Relaxed crystal structures

Ba2CoTaO6 (I4/mmm), relaxed in r2SCAN:
{"group": "I4/mmm", "cell": {"a": 5.832, "c": 7.846}, "sites": [["Ba", "4d", 0, 0.5, 0.25], ["Co", "2a", 0, 0, 0], ["Ta", "2b", 0, 0, 0.5], ["O", "4e", 0, 0, 0.2412], ["O", "8h", 0.26, 0.26, 0]]}

Ba4CoTi3O11 (P4/mmm), relaxed in r2SCAN:
{"group": "P4/mmm", "cell": {"a": 7.976, "c": 3.989}, "sites": [["Ba", "4k", 0.2512, 0.2512, 0.5], ["Co", "1a", 0, 0, 0], ["Ti", "1c", 0.5, 0.5, 0], ["Ti", "2f", 0, 0.5, 0], ["O", "4l", 0.2499, 0, 0], ["O", "4n", 0.2512, 0.5, 0], ["O", "1d", 0.5, 0.5, 0.5], ["O", "2e", 0, 0.5, 0.5]]}

Ba4CoTi3O11 (I4mm), relaxed in r2SCAN:
{"group": "I4mm", "cell": {"a": 7.968, "c": 8.18}, "sites": [["Ba", "8c", 0.2522, 0.2522, 0], ["Co", "2a", 0, 0, 0.2664], ["Ti", "2a", 0, 0, 0.7296], ["Ti", "4b", 0, 0.5, 0.2436], ["O", "2a", 0, 0, 0.5148], ["O", "8d", 0.2567, 0, 0.2523], ["O", "8d", 0.2424, 0, 0.77], ["O", "4b", 0, 0.5, 0.0165]]}

Ba4CoFe3O11 (P4/mmm), relaxed in r2SCAN:
{"group": "P4/mmm", "cell": {"a": 7.969, "c": 3.932}, "sites": [["Ba", "4k", 0.2546, 0.2546, 0.5], ["Co", "1a", 0, 0, 0], ["Fe", "1c", 0.5, 0.5, 0], ["Fe", "2f", 0, 0.5, 0], ["O", "4l", 0.2265, 0, 0], ["O", "4n", 0.244, 0.5, 0], ["O", "1d", 0.5, 0.5, 0.5], ["O", "2e", 0, 0.5, 0.5]]}

Ba4CoFe3O11 (I4mm), relaxed in r2SCAN:
{"group": "I4mm", "cell": {"a": 7.905, "c": 7.997}, "sites": [["Ba", "8c", 0.2526, 0.2526, 0], ["Co", "2a", 0, 0, 0.2674], ["Fe", "2a", 0, 0, 0.7357], ["Fe", "4b", 0, 0.5, 0.2496], ["O", "2a", 0, 0, 0.5009], ["O", "8d", 0.2374, 0, 0.2404], ["O", "8d", 0.234, 0, 0.7608], ["O", "4b", 0, 0.5, 0]]}

Ba4Co2Ti2O11 (I4/mmm), relaxed in r2SCAN:
{"group": "I4/mmm", "cell": {"a": 7.934, "c": 8.071}, "sites": [["Ba", "8h", 0.2515, 0.2515, 0], ["Co", "4e", 0, 0, 0.2737], ["Ti", "4d", 0, 0.5, 0.25], ["O", "2b", 0, 0, 0.5], ["O", "16n", 0, 0.2491, 0.2406], ["O", "4c", 0, 0.5, 0]]}

Ba4CoTi3O11 (Cmm2), relaxed in r2SCAN:
{"group": "Cmm2", "cell": {"a": 7.872, "b": 16.229, "c": 4.027}, "sites": [["Ba", "8f", 0.253, 0.1262, 0.5], ["Co", "2a", 0, 0, 0.9941], ["Ti", "2b", 0, 0.5, 0.0171], ["Ti", "4e", 0, 0.2457, 0.0119], ["O", "4d", 0.2365, 0, 0.9921], ["O", "4e", 0, 0.131, 0.9913], ["O", "4e", 0, 0.3799, 0.9872], ["O", "4c", 0.25, 0.25, 0.9854], ["O", "2b", 0, 0.5, 0.4782], ["O", "4e", 0, 0.2529, 0.4796]]}
